Relaxed surfaces of BaCu2TiS4 (Ama2)

Miller indices refer to the conventional cell with roughly a = 7.2 Å, b = 17.8 Å, c = 5.4 Å. A slab's termination, or an adsorbate's site, needn't be the most stable one. Unless it was free, the lattice is the bulk crystal's, which may come from another functional.

A (010) slab (4 Ba, 8 Cu, 16 S and 4 Ti atoms), relaxed in r2SCAN+rVV10:
32
Lattice="5.3647 0 0 0 7.2342 0 0 0 32.4208" pbc="T T F"
S 2.641 1.809 7.867
Ba 2.588 5.426 8.93
Ti 4.016 1.809 9.615
Cu 1.345 1.809 9.734
S 5.324 3.68 9.718
S 5.324 7.171 9.718
S 2.756 1.809 11.553
Cu 4.177 3.619 11.711
Cu 4.177 7.233 11.711
S 2.747 5.426 11.939
S 5.362 0.039 13.681
S 5.362 3.578 13.681
Cu 1.368 5.426 13.75
Ti 4.062 5.426 13.792
Ba 2.699 1.809 14.78
S 2.71 5.426 15.617
S 0.027 1.809 16.804
Ba 0.016 5.426 17.641
Ti 1.38 1.809 18.629
Cu 4.05 1.809 18.671
S 2.679 3.657 18.74
S 2.679 7.195 18.74
S 0.065 1.809 20.482
Cu 1.495 0.002 20.71
Cu 1.495 3.615 20.71
S 0.074 5.426 20.867
S 2.642 0.063 22.703
S 2.642 3.554 22.703
Cu 4.028 5.426 22.687
Ti 1.334 5.426 22.805
Ba 5.27 1.809 23.491
S 5.323 5.426 24.554

A (010) slab (6 Ba, 12 Cu, 24 S and 6 Ti atoms), relaxed in r2SCAN+rVV10 with the first 18 atoms held:
48
Lattice="5.3647 0 0 0 7.2342 0 0 0 41.3495" pbc="T T F"
S 2.67 5.426 15.592
S 5.352 1.809 16.829
Ba 5.357 5.426 17.579
Ti 1.35 1.809 18.643
Cu 4.034 1.809 18.728
S 2.66 3.654 18.71
S 2.66 7.197 18.71
S 0.067 1.809 20.535
Cu 1.483 0 20.675
Cu 1.483 3.617 20.675
S 0.067 5.426 20.815
S 2.66 0.037 22.639
S 2.66 3.58 22.639
Cu 4.034 5.426 22.621
Ti 1.35 5.426 22.706
Ba 5.357 1.809 23.77
S 5.352 5.426 24.521
S 2.67 1.809 25.757
S 2.605 1.809 7.858
Ba 2.552 5.426 8.912
Ti 3.98 1.809 9.607
Cu 1.311 1.809 9.726
S 5.289 3.68 9.708
S 5.289 7.172 9.708
S 2.721 1.809 11.546
Cu 4.142 0.001 11.701
Cu 4.142 3.616 11.701
S 2.713 5.426 11.92
S 5.325 0.04 13.673
S 5.325 3.577 13.673
Cu 1.33 5.426 13.726
Ti 4.026 5.426 13.773
Ba 2.663 1.809 14.797
Ba 2.663 5.426 26.553
Cu 1.33 1.809 27.623
Ti 4.026 1.809 27.577
S 5.325 3.658 27.677
S 5.325 7.194 27.677
S 2.713 1.809 29.429
Cu 4.142 3.618 29.649
Cu 4.142 7.233 29.649
S 2.721 5.426 29.803
S 5.289 0.063 31.642
S 5.289 3.554 31.642
Cu 1.311 5.426 31.624
Ti 3.98 5.426 31.743
Ba 2.552 1.809 32.437
S 2.605 5.426 33.492
